Relaxed crystal structures

Fe5B2 (C2/c), relaxed in r2SCAN:
{"group": "C2/c", "cell": {"a": 11.319, "b": 4.612, "c": 5.275, "beta": 96.81}, "sites": [["Fe", "8f", 0.0903, 0.106, 0.4269], ["Fe", "8f", 0.2209, 0.6107, 0.2994], ["Fe", "4e", 0, 0.5847, 0.25], ["B", "8f", 0.1076, 0.3081, 0.0779]]}

Fe3B2 (Cmmm), relaxed in r2SCAN:
{"group": "Cmmm", "cell": {"a": 2.905, "b": 10.705, "c": 2.892}, "sites": [["Fe", "2a", 0, 0, 0], ["Fe", "4j", 0, 0.359, 0.5], ["B", "4i", 0, 0.2036, 0]]}
